Relaxed surfaces of VAl38N39 (P31m)

Miller indices refer to the conventional cell with roughly a = 5.4 Å, c = 32.7 Å. A slab's termination, or an adsorbate's site, needn't be the most stable one. Unless it was free, the lattice is the bulk crystal's, which may come from another functional.

A (0001) slab (38 Al, 39 N and 1 V atoms, net moment 0.1 μB), relaxed in r2SCAN with the first 54 atoms held:
78
Lattice="5.3675 0 0 -2.6837 4.6484 0 0 0 45.4057" pbc="T T F"
N 1.795 0 12.392
N -0.898 1.555 12.392
N 1.786 3.094 12.392
Al 3.581 0 13.013
Al 0.893 1.547 13.013
Al -1.791 3.101 13.013
N 3.579 0 14.911
N 0.894 1.548 14.911
N -1.79 3.1 14.911
Al 0 0 15.534
Al 2.684 1.549 15.531
Al 0 3.099 15.531
N 0 0 17.431
N 2.684 1.549 17.43
N 0 3.099 17.43
Al 1.789 0 18.052
Al -0.895 1.55 18.052
Al 1.789 3.099 18.052
N 1.789 0 19.95
N -0.895 1.55 19.95
N 1.789 3.099 19.95
Al 3.578 0 20.571
Al 0.895 1.549 20.571
Al -1.789 3.099 20.571
N 3.578 0 22.469
N 0.895 1.549 22.469
N -1.789 3.099 22.469
Al 0 0 23.091
Al 2.684 1.549 23.091
Al 0 3.099 23.091
N 0 0 24.989
N 2.684 1.549 24.989
N 0 3.099 24.989
Al 1.789 0 25.61
Al -0.895 1.549 25.61
Al 1.789 3.099 25.61
N 1.789 0 27.508
N -0.895 1.549 27.508
N 1.789 3.099 27.508
Al 3.578 0 28.129
Al 0.895 1.549 28.129
Al -1.789 3.099 28.129
N 3.578 0 30.016
N 0.895 1.549 30.016
N -1.789 3.099 30.016
Al 1.789 0 30.628
Al -0.895 1.549 30.628
Al 1.789 3.099 30.628
N 1.789 0 32.515
N -0.894 1.549 32.515
N 1.789 3.099 32.515
Al 3.578 0 33.127
Al 0.895 1.55 33.127
Al -1.789 3.099 33.127
N 3.641 0 7.527
N 0.863 1.495 7.527
N -1.82 3.153 7.527
V 0 0 7.901
Al 2.684 1.549 7.958
Al 0 3.099 7.958
N 0 0 9.88
N 2.684 1.549 9.889
N 0 3.099 9.889
Al 1.802 0 10.483
Al -0.901 1.561 10.483
Al 1.783 3.088 10.483
N 3.581 0 35.025
N 0.893 1.547 35.025
N -1.79 3.101 35.025
Al 1.793 0 35.621
Al -0.897 1.553 35.621
Al 1.787 3.095 35.621
N 1.806 0 37.531
N -0.903 1.564 37.531
N 1.781 3.084 37.531
Al 3.602 0 38.164
Al 0.883 1.529 38.164
Al -1.801 3.119 38.164
